Relaxed structures from a DFT study of S on Sn's site in free-standing monolayer 1T-SnS2

They can include metastable forms and reference structures, such as a clean host or a free molecule. Learned potentials proposed many of the starting structures, and made any amorphous part.

A slab (S73Sn35, charge +1, net moment 1 μB), relaxed in HSE06:
108
Lattice="21.9573 0 0 -10.9787 19.0156 0 0 0 19" pbc="T T F"
S 20.086 1.151 7.938
S 11.04 16.819 7.939
S 1.982 1.144 7.972
S 16.376 1.105 7.958
S 18.207 4.33 7.972
S 9.145 13.629 7.96
S 12.854 13.602 7.974
S 7.383 16.939 7.978
S 9.13 1.046 8.118
S 5.478 1.057 8.09
S 12.773 1.058 8.086
S 0.041 4.203 8.09
S 3.655 4.216 8.09
S 7.31 4.22 8.103
S 10.954 4.223 8.102
S 14.587 4.254 8.065
S -1.826 7.406 8.121
S 1.826 7.388 8.144
S 5.471 7.384 8.119
S 9.134 7.376 8.103
S 12.793 7.386 8.104
S 16.449 7.424 8.107
S 7.303 10.533 8.088
S 10.978 10.506 8.067
S 14.654 10.533 8.108
S 3.654 10.564 8.139
S -5.478 13.731 8.122
S 1.833 13.735 8.139
S 5.498 13.738 8.075
S -7.319 16.948 8.091
S -3.668 16.903 8.144
S -0.003 16.898 8.138
S 3.668 16.908 8.074
S -3.654 10.567 8.151
S 0.004 10.568 8.158
S -1.824 13.735 8.158
Sn 18.304 0.119 9.258
Sn 20.001 3.179 9.283
Sn 12.754 15.731 9.284
Sn 9.255 15.792 9.26
Sn 3.676 0.01 9.545
Sn 14.647 0.016 9.494
Sn 1.848 3.18 9.545
Sn 5.497 3.174 9.542
Sn 12.789 3.169 9.54
Sn 16.423 3.196 9.462
Sn 18.27 6.353 9.532
Sn 9.139 9.491 9.542
Sn 10.98 12.624 9.464
Sn 14.637 12.646 9.534
Sn 7.338 12.676 9.496
Sn 5.541 15.876 9.481
Sn 10.983 -0.001 9.568
Sn 9.144 3.163 9.559
Sn -0.018 6.336 9.567
Sn 3.656 6.346 9.578
Sn 7.312 6.337 9.559
Sn 10.966 6.331 9.561
Sn 14.62 6.345 9.552
Sn -1.829 9.512 9.6
Sn 1.83 9.516 9.604
Sn 5.491 9.512 9.569
Sn 12.805 9.488 9.553
Sn 16.461 9.503 9.585
Sn -3.655 12.676 9.6
Sn 0.011 12.683 9.612
Sn 3.677 12.695 9.573
Sn -5.5 15.832 9.568
Sn -1.822 15.842 9.603
Sn 1.854 15.853 9.572
Sn -3.655 19.009 9.578
S 0.076 0.043 10.142
S 18.29 2.126 10.849
S -1.833 5.159 10.917
S -7.427 14.848 10.918
S 10.986 14.776 10.851
S 7.451 14.894 10.86
S 5.645 18.022 10.859
S 3.651 2.108 10.992
S 7.296 2.103 11.01
S 10.973 2.109 11.01
S 14.651 2.114 10.955
S 1.797 5.233 11.024
S 5.469 5.267 11.01
S 9.128 5.27 11.012
S 12.797 5.271 11.004
S 16.459 5.264 10.971
S -3.66 8.425 11.029
S -0.005 8.428 11.043
S 3.66 8.445 11.037
S 7.313 8.448 11.012
S 10.964 8.447 11.005
S 14.623 8.442 11.023
S -5.511 11.633 11.03
S 1.853 11.634 11.047
S 9.156 11.631 10.956
S 12.789 11.621 10.973
S 5.527 11.657 10.999
S -3.682 14.797 11.043
S 0.023 14.804 11.047
S 3.73 14.831 10.99
S -5.548 17.955 11.024
S -1.835 17.963 11.036
S 1.88 17.974 10.997
S 9.424 18.117 10.973
S 0.036 1.918 11.062
S -1.828 11.621 11.057
S -9.299 18.086 11.062

A slab (S73Sn35, charge +1, net moment 1 μB), relaxed in HSE06:
108
Lattice="21.9573 0 0 -10.9787 19.0156 0 0 0 19" pbc="T T F"
S 5.445 1.048 8.032
S 9.136 1.046 8.041
S 12.82 1.046 8.04
S 16.511 1.047 8.031
S 3.627 4.191 8.035
S 7.309 4.221 8.02
S 10.978 4.222 8.018
S 14.648 4.221 8.019
S 18.329 4.192 8.033
S 5.473 7.39 8.041
S 9.144 7.398 8.018
S 12.812 7.398 8.018
S 16.484 7.39 8.041
S 7.316 10.582 8.041
S 10.978 10.576 8.019
S 14.642 10.581 8.04
S 9.163 13.78 8.034
S 12.794 13.778 8.032
S 1.655 0.954 8.106
S 20.296 0.959 8.101
S 0.001 4.197 8.069
S -1.82 7.381 8.072
S 1.82 7.381 8.073
S -3.654 10.568 8.071
S 0 10.561 8.084
S 3.654 10.568 8.072
S -5.497 13.75 8.073
S -1.833 13.736 8.084
S 1.833 13.736 8.084
S 5.497 13.75 8.073
S -7.345 16.918 8.07
S -3.677 16.903 8.073
S -0.001 16.897 8.072
S 3.677 16.902 8.072
S 7.346 16.916 8.068
S 10.98 17.111 8.109
Sn 3.639 0.004 9.494
Sn 7.308 0.001 9.5
Sn 10.979 0.001 9.5
Sn 14.65 0.001 9.498
Sn 18.322 0.005 9.492
Sn -1.819 3.147 9.496
Sn 1.817 3.15 9.5
Sn 5.486 3.169 9.468
Sn 9.148 3.169 9.469
Sn 12.81 3.169 9.469
Sn 16.471 3.168 9.467
Sn -3.654 6.328 9.499
Sn -0.001 6.335 9.531
Sn 3.653 6.329 9.5
Sn 7.317 6.339 9.47
Sn 10.979 6.339 9.463
Sn 14.64 6.339 9.469
Sn -5.489 9.508 9.5
Sn -1.83 9.506 9.53
Sn 1.83 9.507 9.531
Sn 5.489 9.508 9.5
Sn 9.148 9.509 9.469
Sn 12.809 9.509 9.469
Sn -7.324 12.687 9.5
Sn -3.661 12.678 9.531
Sn 0 12.678 9.537
Sn 3.661 12.678 9.531
Sn 7.324 12.688 9.5
Sn 10.978 12.68 9.467
Sn -5.492 15.849 9.532
Sn -1.831 15.848 9.531
Sn 1.831 15.848 9.53
Sn 5.492 15.85 9.531
Sn -9.16 15.863 9.496
Sn 9.159 15.866 9.5
S -10.973 19.009 9.503
S 0.002 1.91 10.892
S 3.636 2.097 10.928
S 7.301 2.115 10.927
S 10.978 2.12 10.929
S 14.655 2.115 10.926
S 18.322 2.099 10.927
S 5.482 5.267 10.927
S 9.145 5.281 10.917
S 12.811 5.281 10.916
S 16.475 5.267 10.926
S 7.324 8.449 10.929
S 14.632 8.449 10.928
S 10.978 8.456 10.916
S 9.158 11.636 10.927
S 12.799 11.636 10.926
S 10.98 14.82 10.927
S -9.336 18.067 10.887
S 9.331 18.062 10.889
S -1.815 5.235 10.963
S 1.815 5.237 10.965
S -3.663 8.435 10.959
S 0 8.439 10.98
S 3.662 8.435 10.959
S -5.505 11.627 10.959
S -1.834 11.619 10.982
S 1.834 11.619 10.982
S 5.505 11.627 10.959
S -7.353 14.828 10.965
S -3.671 14.797 10.98
S 0 14.796 10.982
S 3.67 14.797 10.98
S 7.351 14.826 10.966
S -5.539 17.971 10.965
S -1.843 17.971 10.959
S 1.843 17.971 10.959
S 5.54 17.971 10.962

A slab (S73Sn35, charge +1, net moment 1 μB), relaxed in HSE06:
108
Lattice="21.9573 0 0 -10.9787 19.0156 0 0 0 19" pbc="T T F"
S 1.774 1.022 8.029
S 20.182 1.024 8.027
S 5.511 1.068 7.991
S 16.445 1.07 7.994
S 0.001 4.191 8.027
S 3.681 4.237 7.992
S 7.334 4.233 8.034
S 14.625 4.234 8.037
S 18.275 4.239 7.994
S 9.151 7.395 8.049
S 10.98 10.549 8.035
S 9.151 13.711 7.995
S 12.808 13.711 7.993
S -7.347 16.918 8.026
S 7.35 16.918 8.028
S 10.98 16.971 8.031
S 9.155 1.05 8.059
S 12.805 1.051 8.061
S 10.98 4.226 8.05
S -1.824 7.386 8.079
S 1.825 7.386 8.078
S 5.487 7.401 8.059
S 12.81 7.394 8.05
S 16.472 7.401 8.061
S -3.653 10.566 8.098
S 0.001 10.562 8.111
S 3.655 10.567 8.099
S 7.313 10.564 8.06
S 14.647 10.563 8.059
S -5.492 13.741 8.077
S -1.829 13.733 8.109
S 1.832 13.733 8.111
S 5.495 13.742 8.079
S -3.667 16.901 8.076
S 0.002 16.896 8.098
S 3.67 16.902 8.079
Sn 3.658 0.046 9.386
Sn 18.301 0.049 9.384
Sn 1.87 3.142 9.387
Sn 20.087 3.142 9.383
Sn 9.191 15.826 9.392
Sn 12.769 15.825 9.39
Sn 7.316 0.005 9.496
Sn 10.98 0.001 9.526
Sn 14.644 0.006 9.5
Sn 5.507 3.178 9.458
Sn 9.155 3.17 9.498
Sn 12.805 3.17 9.5
Sn 16.452 3.179 9.462
Sn 0.001 6.32 9.516
Sn 3.663 6.331 9.498
Sn 7.323 6.342 9.498
Sn 10.98 6.339 9.503
Sn 14.636 6.342 9.5
Sn 18.296 6.331 9.5
Sn -5.489 9.506 9.526
Sn 5.491 9.507 9.526
Sn 9.148 9.504 9.498
Sn 12.811 9.503 9.498
Sn 7.328 12.678 9.499
Sn 10.98 12.658 9.459
Sn 14.632 12.678 9.497
Sn -5.502 15.854 9.513
Sn 5.505 15.855 9.516
Sn -1.827 9.503 9.553
Sn 1.83 9.503 9.553
Sn -3.661 12.679 9.551
Sn 0.002 12.676 9.569
Sn 3.664 12.68 9.553
Sn -1.832 15.847 9.551
Sn 1.836 15.847 9.553
S -10.976 19.012 9.685
S 0.002 1.831 10.861
S 3.648 2.105 10.885
S 7.301 2.113 10.935
S 14.658 2.114 10.939
S 18.312 2.105 10.886
S -1.807 5.183 10.922
S 1.81 5.185 10.923
S 5.482 5.265 10.936
S 16.478 5.265 10.939
S 9.16 11.637 10.937
S 12.8 11.637 10.936
S 10.98 14.804 10.887
S -7.388 14.855 10.923
S 7.392 14.855 10.925
S -5.581 17.988 10.921
S 5.586 17.989 10.922
S -9.386 18.096 10.863
S 9.393 18.098 10.863
S 10.979 2.117 10.961
S 9.145 5.279 10.95
S 12.813 5.28 10.952
S -3.657 8.424 10.978
S 0.001 8.416 10.99
S 3.66 8.423 10.977
S 7.324 8.449 10.96
S 14.635 8.449 10.961
S 10.98 8.457 10.951
S -5.511 11.635 10.976
S -1.836 11.616 11.008
S 1.838 11.616 11.009
S 5.513 11.634 10.978
S -3.687 14.806 10.988
S 0.001 14.797 11.008
S 3.691 14.807 10.991
S -1.853 17.971 10.976
S 1.855 17.971 10.978

A slab (S73Sn35, charge -1, net moment 1 μB), relaxed in r2SCAN+rVV10:
108
Lattice="21.931 0 0 -10.9655 18.9928 0 0 0 19" pbc="T T F"
S 10.966 16.642 7.842
S -5.482 13.72 7.942
S -1.829 13.723 7.936
S 1.829 13.723 7.935
S 5.482 13.719 7.94
S 0 16.885 7.934
S 5.364 1.044 8.041
S 16.568 1.044 8.038
S 9.108 1.051 7.955
S 12.823 1.051 7.953
S 7.271 4.2 7.986
S 10.965 4.206 7.956
S 14.66 4.2 7.984
S -1.817 7.396 8.015
S 1.818 7.396 8.016
S 5.461 7.364 7.984
S 9.128 7.368 7.961
S 12.803 7.368 7.96
S 16.47 7.364 7.982
S 7.304 10.532 7.955
S 10.966 10.538 7.957
S 14.627 10.533 7.955
S -3.654 10.552 7.952
S 0 10.555 7.961
S 3.654 10.551 7.952
S 9.126 13.703 7.971
S 12.806 13.703 7.972
S -7.308 16.91 7.979
S -3.671 16.887 7.954
S 3.671 16.886 7.951
S 7.309 16.909 7.977
S 1.626 1.104 8.059
S 20.306 1.103 8.059
S 3.585 4.187 8.079
S 18.347 4.187 8.077
S 0.001 4.281 8.114
S 0.001 0.216 9.09
Sn 9.125 3.156 9.421
Sn 12.807 3.156 9.42
Sn 7.303 6.319 9.439
Sn 10.966 6.32 9.418
Sn 14.629 6.319 9.437
Sn -5.487 9.501 9.425
Sn -1.834 9.517 9.437
Sn 1.835 9.517 9.438
Sn 5.488 9.501 9.425
Sn 9.14 9.494 9.421
Sn 12.791 9.494 9.421
Sn -3.667 12.672 9.403
Sn 0 12.676 9.402
Sn 3.667 12.672 9.402
Sn 7.324 12.667 9.42
Sn 10.966 12.677 9.424
Sn 14.607 12.668 9.421
Sn -5.512 15.821 9.427
Sn -1.836 15.833 9.403
Sn 1.837 15.833 9.401
Sn 5.512 15.821 9.424
Sn 9.182 15.88 9.444
Sn 12.749 15.88 9.445
Sn -3.685 18.98 9.436
Sn 0 18.986 9.403
Sn 3.686 18.98 9.433
Sn 5.444 3.151 9.491
Sn 16.488 3.15 9.488
Sn -3.648 6.344 9.484
Sn 3.648 6.344 9.486
Sn 0 6.373 9.53
Sn -7.37 18.923 9.587
Sn 7.372 18.923 9.584
Sn -1.765 3.211 9.665
Sn 1.766 3.212 9.666
S 7.315 2.098 10.905
S 10.966 2.099 10.872
S 14.617 2.097 10.902
S 5.494 5.281 10.934
S 9.143 5.261 10.889
S 12.79 5.261 10.888
S 16.437 5.28 10.932
S 7.314 8.433 10.891
S 10.966 8.42 10.883
S 14.618 8.433 10.89
S -3.672 8.483 10.912
S 0 8.507 10.934
S 3.672 8.483 10.913
S -5.484 11.61 10.877
S -1.831 11.634 10.877
S 1.831 11.635 10.877
S 5.484 11.61 10.876
S 9.143 11.581 10.889
S 12.789 11.581 10.889
S -7.31 14.749 10.882
S 7.309 14.748 10.881
S 10.966 14.737 10.917
S -3.651 14.771 10.872
S 0.001 14.783 10.863
S 3.652 14.771 10.87
S -9.117 17.876 10.933
S -5.437 17.909 10.937
S -1.818 17.936 10.873
S 1.819 17.936 10.871
S 5.437 17.909 10.934
S 9.116 17.875 10.933
S 3.654 2.09 10.995
S 18.277 2.091 10.992
S -1.863 5.384 11.019
S 1.863 5.384 11.02
S 0 2.344 11.158

A slab (S73Sn35, charge -1, net moment 1 μB), relaxed in r2SCAN+rVV10:
108
Lattice="21.931 0 0 -10.9655 18.9928 0 0 0 19" pbc="T T F"
S 10.959 16.65 7.819
S 9.127 1.053 8.047
S 12.806 1.051 8.039
S 16.499 1.057 8.05
S 10.963 4.208 8.045
S 14.639 4.211 8.047
S 9.128 7.362 8.045
S 12.797 7.365 8.037
S 16.459 7.38 8.046
S 7.297 10.519 8.026
S 10.962 10.512 8.012
S 14.631 10.524 8.019
S -3.656 10.56 8.032
S -0.001 10.565 8.042
S 3.65 10.554 8.036
S 12.819 13.638 7.954
S -5.481 13.718 8.008
S -1.829 13.73 8.03
S 1.824 13.727 8.029
S 5.474 13.716 8.007
S 9.117 13.667 7.985
S -7.299 16.922 7.989
S -3.66 16.895 8.035
S -0.002 16.889 8.037
S 3.661 16.886 8.02
S 7.315 16.895 7.98
S 5.451 1.071 8.055
S 20.169 1.128 8.068
S 3.604 4.183 8.125
S 7.288 4.209 8.068
S 18.311 4.228 8.085
S 0.023 4.26 8.112
S -1.819 7.406 8.058
S 1.82 7.397 8.073
S 5.465 7.363 8.061
S 1.687 1.029 8.184
Sn 12.729 15.802 9.331
Sn 10.952 12.649 9.445
Sn 9.183 15.862 9.411
S 0.194 -0.001 9.501
Sn 3.64 0 9.509
Sn 7.298 0 9.511
Sn 10.982 0 9.504
Sn 14.68 0 9.494
Sn 18.424 -0.001 9.495
Sn 16.493 3.147 9.518
Sn 9.136 3.159 9.514
Sn 12.815 3.154 9.503
Sn -3.647 6.326 9.527
Sn 3.64 6.338 9.544
Sn 7.303 6.322 9.524
Sn 10.969 6.318 9.505
Sn 14.634 6.315 9.508
Sn -1.833 9.507 9.507
Sn 1.828 9.51 9.514
Sn 5.48 9.499 9.505
Sn 9.133 9.486 9.495
Sn 12.794 9.483 9.489
Sn 16.445 9.493 9.498
Sn -3.663 12.671 9.488
Sn 0.003 12.675 9.498
Sn 3.668 12.678 9.487
Sn 7.318 12.666 9.47
Sn 14.605 12.655 9.467
Sn -5.509 15.826 9.469
Sn -1.83 15.834 9.501
Sn 1.849 15.839 9.494
Sn 5.527 15.845 9.47
Sn -1.781 3.13 9.583
Sn 5.456 3.167 9.553
Sn -0.013 6.344 9.556
Sn 1.764 3.191 9.676
S -9.286 17.965 10.824
S -5.501 11.627 10.948
S 9.145 11.588 10.942
S 12.783 11.594 10.933
S 10.984 14.733 10.889
S -7.366 14.809 10.889
S -3.676 14.782 10.949
S 3.676 14.783 10.946
S 7.343 14.766 10.908
S 5.533 17.936 10.938
S 9.2 17.865 10.925
S 3.663 2.072 11.027
S 7.308 2.099 10.986
S 10.97 2.104 10.97
S 14.63 2.106 10.97
S 18.279 2.096 11.01
S -1.85 5.324 11.012
S 5.485 5.279 11.007
S 9.14 5.265 10.98
S 12.793 5.265 10.97
S 16.44 5.274 10.986
S 7.31 8.436 10.974
S 10.965 8.429 10.961
S 14.616 8.436 10.964
S -3.669 8.471 10.974
S -0.004 8.48 10.99
S 3.665 8.472 10.986
S -1.836 11.628 10.961
S 1.834 11.629 10.963
S 5.492 11.615 10.951
S 0.003 14.785 10.96
S -5.516 17.922 10.966
S -1.834 17.939 10.968
S 1.846 17.941 10.958
S 1.85 5.356 11.053
S -0.009 2.341 11.181

A slab (S73Sn35, charge -1, net moment 1 μB), relaxed in r2SCAN+rVV10:
108
Lattice="21.931 0 0 -10.9655 18.9928 0 0 0 19" pbc="T T F"
S 10.964 16.633 7.845
S 5.367 1.042 8.048
S 9.109 1.049 7.971
S 12.821 1.049 7.971
S 16.562 1.041 8.049
S 7.272 4.2 8.002
S 10.965 4.206 7.977
S 14.657 4.2 8.003
S -1.819 7.397 8.033
S 1.817 7.397 8.033
S 5.462 7.364 8.004
S 9.128 7.366 7.985
S 12.801 7.366 7.985
S 16.467 7.364 8.004
S -3.655 10.55 7.977
S 7.303 10.529 7.979
S 10.964 10.534 7.981
S 14.626 10.529 7.979
S -0.001 10.553 7.986
S 3.653 10.55 7.977
S -5.482 13.714 7.961
S -1.829 13.719 7.96
S 1.827 13.719 7.96
S 5.48 13.714 7.962
S 9.123 13.696 7.987
S 12.806 13.696 7.987
S -7.306 16.904 7.986
S -3.669 16.882 7.97
S -0.001 16.882 7.954
S 3.668 16.882 7.97
S 7.304 16.904 7.986
S 1.625 1.101 8.058
S 20.304 1.099 8.059
S 3.586 4.188 8.086
S 18.343 4.187 8.087
S -0.002 4.284 8.118
S -0.001 0.213 9.087
Sn 9.124 3.153 9.439
Sn 12.805 3.153 9.439
Sn 10.965 6.318 9.442
Sn 5.486 9.499 9.45
Sn 9.139 9.491 9.446
Sn 12.79 9.491 9.446
Sn -3.668 12.67 9.427
Sn -0.001 12.673 9.429
Sn 3.666 12.67 9.428
Sn 7.323 12.665 9.441
Sn 10.965 12.674 9.443
Sn 14.606 12.665 9.441
Sn -5.512 15.819 9.44
Sn -1.837 15.83 9.423
Sn 1.835 15.83 9.423
Sn 5.51 15.819 9.441
Sn -3.686 18.977 9.448
Sn -0.001 18.984 9.422
Sn 3.684 18.977 9.449
Sn 5.443 3.148 9.5
Sn 16.486 3.148 9.501
Sn -3.649 6.342 9.501
Sn 3.647 6.342 9.5
Sn 7.302 6.317 9.459
Sn 14.627 6.317 9.46
Sn -0.001 6.371 9.544
Sn -1.836 9.515 9.462
Sn 1.834 9.515 9.462
Sn 16.443 9.499 9.45
Sn 9.181 15.876 9.451
Sn 12.748 15.877 9.451
Sn -7.37 18.92 9.589
Sn 7.369 18.92 9.589
Sn -1.767 3.21 9.666
Sn 1.765 3.21 9.664
S 7.311 2.095 10.918
S 10.965 2.096 10.891
S 14.618 2.094 10.919
S 5.491 5.275 10.949
S 9.14 5.257 10.91
S 12.789 5.257 10.91
S 16.438 5.275 10.949
S 7.312 8.429 10.915
S 10.965 8.417 10.908
S 14.617 8.429 10.915
S -3.673 8.478 10.935
S 3.671 8.478 10.935
S -5.486 11.608 10.901
S -1.832 11.632 10.903
S 1.831 11.632 10.903
S 5.484 11.608 10.901
S 9.142 11.581 10.911
S 12.787 11.581 10.911
S 10.965 14.739 10.928
S -7.313 14.751 10.896
S -3.654 14.771 10.892
S -0.001 14.782 10.887
S 3.652 14.771 10.892
S 7.311 14.75 10.897
S -9.119 17.877 10.933
S -5.441 17.909 10.946
S -1.821 17.935 10.89
S 1.819 17.935 10.891
S 5.439 17.909 10.947
S 9.118 17.876 10.934
S 3.65 2.087 10.997
S 18.279 2.086 10.998
S -1.863 5.377 11.03
S 1.861 5.377 11.029
S -0.001 8.501 10.956
S 0 2.34 11.155

A slab (S73Sn35, charge -1, net moment 1 μB), relaxed in HSE06:
108
Lattice="21.9573 0 0 -10.9787 19.0156 0 0 0 19" pbc="T T F"
S 10.974 16.68 7.855
S 5.479 1.075 8.049
S 20.101 1.166 8.036
S 9.141 7.374 8.049
S 7.306 10.536 8.029
S 10.976 10.528 8.025
S 14.648 10.535 8.034
S -3.665 10.571 8.046
S -0.007 10.576 8.048
S 3.649 10.565 8.036
S 12.837 13.638 7.957
S -5.489 13.728 8.019
S -1.835 13.744 8.039
S 1.82 13.741 8.034
S 5.474 13.734 8.013
S 9.133 13.698 8.011
S -7.301 16.947 8.007
S -3.661 16.915 8.042
S -0.004 16.908 8.044
S 3.659 16.904 8.03
S 7.319 16.907 7.993
S 9.145 1.056 8.05
S 12.816 1.056 8.053
S 16.496 1.058 8.073
S 3.601 4.177 8.136
S 7.3 4.216 8.068
S 10.979 4.216 8.055
S 14.652 4.22 8.067
S 0.034 4.263 8.117
S 18.314 4.254 8.097
S -1.83 7.416 8.067
S 1.818 7.403 8.076
S 5.47 7.37 8.059
S 12.813 7.376 8.052
S 16.471 7.395 8.065
S 1.699 0.989 8.209
Sn 12.742 15.785 9.306
Sn 10.953 12.664 9.448
Sn 9.182 15.906 9.444
S 0.345 -0.001 9.499
Sn 3.72 0 9.501
Sn 7.334 0 9.5
Sn 11.003 0 9.498
Sn 14.696 0 9.496
Sn 18.461 0 9.498
Sn 16.512 3.145 9.522
Sn 5.474 3.181 9.54
Sn 9.155 3.167 9.503
Sn 12.833 3.159 9.506
Sn 7.314 6.335 9.509
Sn 10.983 6.328 9.501
Sn 14.65 6.321 9.513
Sn 18.298 6.329 9.529
Sn -0.025 6.351 9.544
Sn 3.644 6.356 9.528
Sn -1.837 9.515 9.503
Sn 1.827 9.522 9.501
Sn 5.484 9.515 9.487
Sn 9.142 9.5 9.486
Sn 12.806 9.494 9.488
Sn 16.462 9.5 9.502
Sn -3.664 12.68 9.483
Sn 0.004 12.687 9.489
Sn 3.671 12.694 9.475
Sn 7.32 12.687 9.46
Sn 14.623 12.66 9.465
Sn -5.504 15.835 9.458
Sn -1.824 15.849 9.492
Sn 1.854 15.857 9.486
Sn 5.533 15.87 9.47
Sn -1.796 3.11 9.554
Sn 1.762 3.23 9.693
S -9.279 18.024 10.792
S 7.313 8.446 10.943
S 10.972 8.44 10.941
S -5.508 11.644 10.932
S -1.837 11.641 10.941
S 1.835 11.639 10.937
S 5.492 11.62 10.923
S 9.148 11.598 10.923
S 12.797 11.611 10.915
S -7.377 14.836 10.862
S -3.678 14.798 10.927
S 0.002 14.799 10.937
S 3.673 14.794 10.923
S 7.333 14.76 10.896
S 11.011 14.751 10.879
S -1.832 17.959 10.947
S 1.838 17.959 10.94
S 5.516 17.956 10.92
S 3.677 2.069 10.993
S 7.319 2.101 10.955
S 10.976 2.108 10.95
S 14.638 2.112 10.962
S 18.296 2.109 11.002
S -1.847 5.32 10.982
S 5.49 5.289 10.976
S 9.145 5.273 10.954
S 12.799 5.276 10.956
S 16.453 5.282 10.977
S 1.859 5.381 11.038
S -3.672 8.48 10.959
S -0.003 8.488 10.965
S 3.67 8.482 10.956
S 14.627 8.45 10.952
S 9.119 17.848 10.963
S -5.498 17.939 10.951
S -0.005 2.34 11.145

A slab (S73Sn35, charge -2), relaxed in r2SCAN+rVV10:
108
Lattice="21.931 0 0 -10.9655 18.9928 0 0 0 19" pbc="T T F"
S 10.966 16.374 7.672
S 9.088 13.628 7.929
S 12.844 13.628 7.929
S -5.468 13.709 7.929
S -1.822 13.721 7.947
S 1.824 13.722 7.948
S 5.47 13.709 7.93
S -7.299 16.929 7.925
S -3.665 16.89 7.947
S 0.001 16.886 7.942
S 3.666 16.89 7.949
S 7.3 16.929 7.926
S 5.366 1.064 8.05
S 9.109 1.053 7.968
S 12.824 1.053 7.969
S 7.27 4.201 8.023
S 10.966 4.202 7.985
S 14.662 4.201 8.025
S 5.458 7.359 8.027
S 9.126 7.353 7.993
S 12.807 7.352 7.994
S 16.474 7.359 8.028
S -3.65 10.548 7.981
S 3.651 10.548 7.981
S 7.289 10.495 7.97
S 10.966 10.502 7.959
S 14.643 10.494 7.97
S 0 10.555 7.999
S 16.565 1.064 8.052
S 1.632 1.217 8.103
S 20.299 1.217 8.102
S 3.598 4.212 8.138
S 18.333 4.212 8.14
S -1.812 7.407 8.074
S 1.813 7.407 8.073
S 0 4.317 8.201
S -0.001 0.291 9.054
Sn 9.218 15.877 9.329
Sn 12.714 15.876 9.329
Sn 9.122 3.152 9.446
Sn 12.81 3.152 9.448
Sn 9.14 9.488 9.441
Sn 12.792 9.488 9.441
Sn -3.673 12.678 9.411
Sn 0.001 12.68 9.424
Sn 3.674 12.678 9.411
Sn 7.33 12.657 9.414
Sn 10.966 12.673 9.384
Sn 14.602 12.656 9.414
Sn -5.534 15.825 9.395
Sn -1.843 15.835 9.407
Sn 1.844 15.835 9.407
Sn 5.536 15.825 9.397
Sn -3.699 18.981 9.438
Sn 0.001 18.985 9.414
Sn 3.7 18.98 9.44
Sn 5.434 3.153 9.533
Sn 16.498 3.153 9.536
Sn -3.65 6.347 9.538
Sn 3.652 6.347 9.536
Sn 7.302 6.314 9.481
Sn 10.966 6.314 9.451
Sn 14.63 6.314 9.482
Sn -1.837 9.522 9.48
Sn 1.839 9.522 9.48
Sn 5.49 9.498 9.457
Sn 16.442 9.498 9.457
Sn 0 6.378 9.609
Sn -7.4 18.934 9.566
Sn 7.401 18.934 9.567
Sn -1.755 3.214 9.763
Sn 1.756 3.214 9.762
S -7.335 14.76 10.83
S 7.337 14.761 10.83
S 7.321 2.088 10.926
S 10.966 2.09 10.892
S 14.611 2.088 10.928
S 9.149 5.253 10.924
S 12.783 5.253 10.925
S 7.322 8.432 10.925
S 10.966 8.414 10.907
S 14.61 8.433 10.926
S -5.492 11.622 10.888
S 5.493 11.621 10.888
S 9.155 11.575 10.888
S 12.777 11.575 10.887
S -1.836 11.651 10.901
S 1.837 11.651 10.901
S 10.966 14.723 10.857
S -3.665 14.781 10.864
S 0 14.793 10.873
S 3.666 14.78 10.865
S -9.134 17.836 10.869
S 9.138 17.838 10.869
S -5.455 17.901 10.915
S -1.823 17.936 10.877
S 1.824 17.936 10.878
S 5.456 17.9 10.917
S 3.689 2.065 11.043
S 18.243 2.065 11.045
S 5.51 5.283 10.986
S 16.422 5.284 10.988
S -3.683 8.505 10.957
S 0.001 8.53 10.989
S 3.684 8.504 10.956
S -1.89 5.418 11.089
S 1.891 5.418 11.088
S 0.001 2.511 11.328
